Relaxed surfaces of Bi2O3 (Pccn)

Miller indices refer to the conventional cell with roughly a = 5.0 Å, b = 12.8 Å, c = 5.6 Å. A slab's termination, or an adsorbate's site, needn't be the most stable one. Unless it was free, the lattice is the bulk crystal's, which may come from another functional.

A (011) slab (16 Bi and 24 O atoms), relaxed in r2SCAN with the first 18 atoms held:
40
Lattice="5.118 0 0 0 13.8703 0 0 0 24.1341" pbc="T T F"
O 3.202 13.781 8.766
Bi 4.904 1.052 9.194
O 3.202 5.512 9.355
O 1.28 9.815 9.443
O 3.839 2.924 9.543
O 0.643 7.227 9.631
Bi 2.345 11.687 9.792
O 0.643 12.829 10.22
Bi 4.904 5.059 10.486
Bi 0.214 8.812 11.062
O 4.475 1.042 11.328
Bi 2.773 2.183 11.756
O 4.475 6.643 11.917
O 1.28 10.946 12.005
O 3.839 4.055 12.106
O 1.916 8.359 12.193
Bi 0.214 12.818 12.355
O 1.916 0.09 12.782
Bi 0.287 6.673 6.107
O 4.689 12.557 6.432
Bi 2.996 13.688 6.643
O 2.213 6.657 6.878
O 5.029 8.591 6.869
O 4.018 1.78 7.01
O 4.995 4.899 7.252
Bi 3.254 3.759 7.623
Bi 0.014 10.7 7.581
O 1.959 11.592 7.644
Bi 2.571 7.497 8.769
Bi 2.703 6.407 13.064
Bi 1.852 10.066 13.878
O 2.832 2.502 13.954
Bi 4.737 3.309 14.162
O 5.07 9.157 14.161
O 4.453 5.79 14.55
O 1.045 12.155 14.573
O 0.107 1.266 14.734
O 2.635 7.738 14.831
Bi 1.9 0.21 14.892
Bi 4.598 7.629 15.524
